Relaxed structures: F-43m ScAuSn(100) on Fm-3m GeTe(100)

4 cells of ScAuSn(100) on 5 of GeTe(100), with [01-1] along [01-3]; the film is strained by +3.0% and +3.0% in the plane and −2.8% along its normal. The learned potential PET-MAD placed the film on the substrate, for up to three pairs of terminations. DFT then relaxed up to 6 Å on each side of the interface, with the rest of the substrate held and the rest of the film rigid, and the same atoms of each slab alone.

The interface (28 Au, 40 Ge, 28 Sc, 28 Sn and 40 Te atoms), relaxed in r2SCAN+rVV10:
164
Lattice="4.2036 8.4071 0 -8.4071 4.2036 0 0 0 57.6" pbc="T T F"
Te -4.203 4.084 6.85
Te 0.001 4.084 6.85
Te -4.203 8.287 6.85
Te 0.001 8.288 6.85
Te -4.203 12.491 6.85
Ge -2.101 2.268 7.022
Ge -6.304 6.472 7.022
Ge -2.101 6.472 7.022
Ge 2.103 6.472 7.022
Ge -2.101 10.676 7.022
Ge -0.004 0.092 9.684
Ge -4.208 4.295 9.684
Ge -0.004 4.295 9.684
Ge -4.208 8.499 9.684
Ge -0.004 8.499 9.684
Te -2.101 2.001 9.804
Te -6.305 6.205 9.804
Te -2.101 6.205 9.804
Te 2.102 6.205 9.804
Te -2.101 10.408 9.804
Te 0 0 12.826
Ge -2.102 2.102 12.826
Te -4.204 4.204 12.826
Te 0 4.204 12.826
Ge -6.305 6.305 12.826
Ge -2.102 6.305 12.826
Ge 2.102 6.305 12.826
Te -4.204 8.407 12.826
Te 0 8.407 12.826
Ge -2.102 10.509 12.826
Ge 0 0 15.799
Te -2.102 2.102 15.799
Ge -4.204 4.204 15.799
Ge 0 4.204 15.799
Te -6.305 6.305 15.799
Te -2.102 6.305 15.799
Te 2.102 6.305 15.799
Ge -4.204 8.407 15.799
Ge 0 8.407 15.799
Te -2.102 10.509 15.799
Te 0 0 18.771
Ge -2.102 2.102 18.771
Te -4.204 4.204 18.771
Te 0 4.204 18.771
Ge -6.305 6.305 18.771
Ge -2.102 6.305 18.771
Ge 2.102 6.305 18.771
Te -4.204 8.407 18.771
Te 0 8.407 18.771
Ge -2.102 10.509 18.771
Ge 0 0 21.744
Te -2.102 2.102 21.744
Ge -4.204 4.204 21.744
Ge 0 4.204 21.744
Te -6.305 6.305 21.744
Te -2.102 6.305 21.744
Te 2.102 6.305 21.744
Ge -4.204 8.407 21.744
Ge 0 8.407 21.744
Te -2.102 10.509 21.744
Ge 1.951 6.296 24.638
Ge -2.213 10.57 24.592
Ge -2.219 2.174 24.686
Te -8.355 4.199 24.684
Te -4.192 4.197 24.719
Te 0.027 4.21 24.664
Te -4.162 8.418 24.715
Ge -6.45 6.337 24.754
Ge -2.269 6.263 24.785
Te 0.042 8.404 24.839
Te -2.043 2.056 27.518
Te -1.976 6.066 27.609
Te -6.262 6.298 27.589
Ge -4.525 8.347 27.594
Ge -0.113 8.081 27.675
Ge 4.058 8.322 27.762
Te 2.184 6.335 28.018
Te -2 10.366 28.189
Ge 0.011 3.585 28.329
Ge -4.81 3.645 29.632
Au -2.964 7.724 29.646
Au -0.763 1.36 29.973
Sc 2.221 7.385 30.926
Sc 0.346 3.756 31.14
Sc -3.915 5.681 31.125
Sn -0.731 6.649 31.083
Sn -5.08 8.755 31.111
Sn -2.917 2.394 31.225
Sn -7.04 4.488 31.172
Sc -1.853 9.795 31.152
Au -1.872 4.567 32.717
Au -6.055 6.63 32.717
Au 0.22 8.719 32.744
Au -3.966 10.82 32.694
Sn 2.342 7.684 34.223
Sc -2.924 2.447 34.292
Sn 0.238 3.481 34.259
Sc -7.129 4.523 34.279
Sn -3.972 5.586 34.276
Sc -0.819 6.639 34.282
Sc -5.013 8.738 34.281
Sn -1.868 9.785 34.276
Au -0.819 1.381 35.836
Au -5.023 3.483 35.836
Au 1.283 5.585 35.836
Au -2.921 7.686 35.836
Sn -2.921 2.432 37.403
Sc 0.232 3.483 37.403
Sn -7.125 4.534 37.403
Sc -3.972 5.585 37.403
Sn -0.819 6.636 37.403
Sc 2.333 7.686 37.403
Sn -5.023 8.737 37.403
Sc -1.87 9.788 37.403
Au -1.87 4.534 38.97
Au -6.074 6.636 38.97
Au 0.232 8.737 38.97
Au -3.972 10.839 38.97
Sc -2.921 2.432 40.537
Sn 0.232 3.483 40.537
Sc -7.125 4.534 40.537
Sn -3.972 5.585 40.537
Sc -0.819 6.636 40.537
Sn 2.333 7.686 40.537
Sc -5.023 8.737 40.537
Sn -1.87 9.788 40.537
Au -0.819 1.381 42.104
Au -5.023 3.483 42.104
Au 1.283 5.585 42.104
Au -2.921 7.686 42.104
Sn -2.921 2.432 43.67
Sc 0.232 3.483 43.67
Sn -7.125 4.534 43.67
Sc -3.972 5.585 43.67
Sn -0.819 6.636 43.67
Sc 2.333 7.686 43.67
Sn -5.023 8.737 43.67
Sc -1.87 9.788 43.67
Au -1.87 4.534 45.237
Au -6.074 6.636 45.237
Au 0.232 8.737 45.237
Au -3.972 10.839 45.237
Sc -2.917 2.44 46.805
Sn 0.231 3.484 46.776
Sc -7.129 4.526 46.804
Sn -3.971 5.586 46.776
Sc -0.824 6.628 46.804
Sn 2.334 7.688 46.776
Sc -5.019 8.746 46.805
Sn -1.87 9.79 46.776
Au -0.821 1.383 48.344
Au -5.024 3.484 48.344
Au 1.282 5.585 48.344
Au -2.923 7.688 48.344
Sc 0.023 3.59 49.823
Sc -3.773 5.487 49.822
Sc 2.532 7.589 49.822
Sc -2.079 9.895 49.823
Sn -2.841 2.598 50.07
Sn -7.209 4.37 50.062
Sn -0.903 6.472 50.062
Sn -4.943 8.903 50.07
Au -6.081 6.631 50.879
Au 0.224 8.733 50.879

The strained slab of F-43m ScAuSn(100) alone (28 Au, 28 Sc and 28 Sn atoms), relaxed in r2SCAN+rVV10:
84
Lattice="4.2036 8.4071 0 -8.4071 4.2036 0 0 0 34.56" pbc="T T F"
Au -0.794 1.411 6.969
Au -2.896 7.716 6.969
Sn -3.058 2.542 7.77
Sn -6.937 4.482 7.77
Sn -0.632 6.583 7.77
Sn -5.159 8.848 7.77
Sc 0.377 3.752 7.967
Sc -4.066 5.375 7.967
Sc 2.239 7.477 7.967
Sc -1.725 10.057 7.967
Au -1.845 4.563 9.486
Au -6.048 6.665 9.486
Au 0.257 8.767 9.486
Au -3.947 10.869 9.486
Sc -2.901 2.463 11.005
Sn 0.254 3.507 11.032
Sc -7.095 4.561 11.004
Sn -3.945 5.618 11.032
Sc -0.79 6.662 11.004
Sn 2.36 7.72 11.032
Sc -5.003 8.769 11.005
Sn -1.847 9.813 11.032
Au -0.795 1.41 12.581
Au -4.998 3.512 12.581
Au 1.307 5.614 12.581
Au -2.897 7.715 12.581
Sn -2.897 2.461 14.148
Sc 0.256 3.512 14.148
Sn -7.1 4.563 14.148
Sc -3.948 5.614 14.148
Sn -0.795 6.665 14.148
Sc 2.358 7.715 14.148
Sn -4.998 8.766 14.148
Sc -1.846 9.817 14.148
Au -1.846 4.563 15.715
Au -6.049 6.665 15.715
Au 0.256 8.766 15.715
Au -3.948 10.868 15.715
Sc -2.897 2.461 17.282
Sn 0.256 3.512 17.282
Sc -7.1 4.563 17.282
Sn -3.948 5.614 17.282
Sc -0.795 6.665 17.282
Sn 2.358 7.715 17.282
Sc -4.998 8.766 17.282
Sn -1.846 9.817 17.282
Au -0.795 1.41 18.849
Au -4.998 3.512 18.849
Au 1.307 5.614 18.849
Au -2.897 7.715 18.849
Sn -2.897 2.461 20.416
Sc 0.256 3.512 20.416
Sn -7.1 4.563 20.416
Sc -3.948 5.614 20.416
Sn -0.795 6.665 20.416
Sc 2.358 7.715 20.416
Sn -4.998 8.766 20.416
Sc -1.846 9.817 20.416
Au -1.846 4.563 21.983
Au -6.049 6.665 21.983
Au 0.256 8.766 21.983
Au -3.948 10.868 21.983
Sn 0.256 3.513 23.522
Sc -7.105 4.555 23.549
Sn -3.947 5.615 23.521
Sc -0.8 6.657 23.549
Sn 2.358 7.717 23.521
Sn -1.846 9.819 23.522
Sc -2.893 2.469 23.55
Sc -4.995 8.775 23.55
Au -0.796 1.412 25.09
Au -4.999 3.513 25.089
Au 1.306 5.614 25.089
Au -2.898 7.717 25.09
Sc 0.047 3.619 26.569
Sc -3.749 5.516 26.568
Sc 2.556 7.618 26.568
Sc -2.055 9.924 26.569
Sn -2.817 2.627 26.815
Sn -7.184 4.399 26.807
Sn -0.879 6.501 26.807
Sn -4.919 8.932 26.815
Au -6.057 6.66 27.624
Au 0.248 8.762 27.624
